Relaxed surfaces of Fe7As17 (C2/m)

Miller indices refer to the conventional cell with roughly a = 10.7 Å, b = 11.7 Å, c = 8.1 Å, beta = 131.5°. A slab's termination, or an adsorbate's site, needn't be the most stable one. Unless it was free, the lattice is the bulk crystal's, which may come from another functional.

A (24-1) slab (68 As and 28 Fe atoms, net moment 18.2 μB), relaxed in r2SCAN with the first 48 atoms held:
96
Lattice="11.9691 0 0 5.9629 12.0709 0 0 0 23.6462" pbc="T T F"
As 5.138 1.999 9.773
As 3.526 5.204 9.948
As 9.822 5.225 9.935
As 5.147 8.111 9.943
As 15.758 11.166 9.944
As 11.142 2.142 10.05
As 9.774 11.21 10.015
As 11.111 8.295 10.194
Fe 5.963 10.303 10.324
Fe 8.971 1.325 10.445
Fe 2.987 1.335 10.46
As 5.974 4.36 10.472
Fe 11.958 4.36 10.472
Fe 8.961 7.384 10.483
Fe 14.945 7.394 10.498
Fe 11.947 10.487 10.62
As 0.836 0.424 10.749
As 12.774 6.578 10.894
As 8.137 9.58 10.928
As 6.8 0.608 11
As 2.126 3.495 11.008
As 8.422 3.515 10.995
As 14.121 9.624 10.999
As 6.81 6.721 11.17
As 5.127 9.71 12.476
As 3.848 0.865 12.638
As 11.142 3.751 12.646
As 9.785 6.807 12.647
As 9.521 0.845 12.651
As 3.8 6.851 12.718
As 11.132 9.853 12.752
As 5.138 3.936 12.897
Fe 11.958 5.944 13.026
Fe 8.961 9.037 13.148
As 0 0 13.175
Fe 5.985 0 13.175
Fe 2.987 3.025 13.186
Fe 8.971 3.034 13.201
Fe 14.945 9.046 13.163
Fe 5.974 6.127 13.323
As 12.794 8.135 13.452
As 6.8 2.218 13.597
As 14.132 5.22 13.631
As 8.147 5.264 13.702
As 6.79 8.319 13.703
As 8.411 11.226 13.698
As 14.084 11.206 13.711
As 12.805 2.361 13.873
As 11.16 6.379 6.795
As 9.511 9.665 7.091
As 15.726 9.711 7.066
As 5.213 0.586 7.282
As 11.139 0.681 7.26
As 5.131 6.64 7.286
As 3.823 3.63 7.354
As 9.816 3.663 7.487
As 6.855 4.977 7.515
Fe 5.973 2.788 7.722
Fe 3.004 5.761 7.778
Fe 9.029 5.836 7.787
As 11.746 8.57 7.83
Fe 5.87 8.833 7.861
Fe 9.039 11.795 7.899
Fe 14.973 11.805 7.861
Fe 11.923 2.763 7.954
As 8.191 1.942 8.148
As 12.715 4.978 8.117
As 6.711 11.036 8.059
As 2.218 1.92 8.183
As 8.17 7.998 8.237
As 14.419 7.98 8.223
As 12.718 11.106 8.425
As 11.187 5.325 15.222
As 15.736 8.432 15.409
As 9.486 8.45 15.424
As 3.756 2.439 15.463
As 9.751 2.418 15.498
As 11.19 11.452 15.529
As 5.226 5.394 15.588
Fe 6.02 1.597 15.692
Fe 2.898 4.636 15.747
Fe 8.932 4.626 15.786
Fe 6.067 7.598 15.786
As 12.159 7.86 15.816
Fe 11.969 1.572 15.925
Fe 14.877 10.594 15.859
Fe 8.932 10.67 15.868
As 17.051 11.454 16.131
As 8.127 0.697 16.16
As 2.151 0.73 16.292
As 6.804 3.679 16.386
As 12.729 3.773 16.365
As 6.806 9.791 16.36
As 8.18 6.72 16.58
As 14.395 6.765 16.555
As 12.746 10.052 16.851
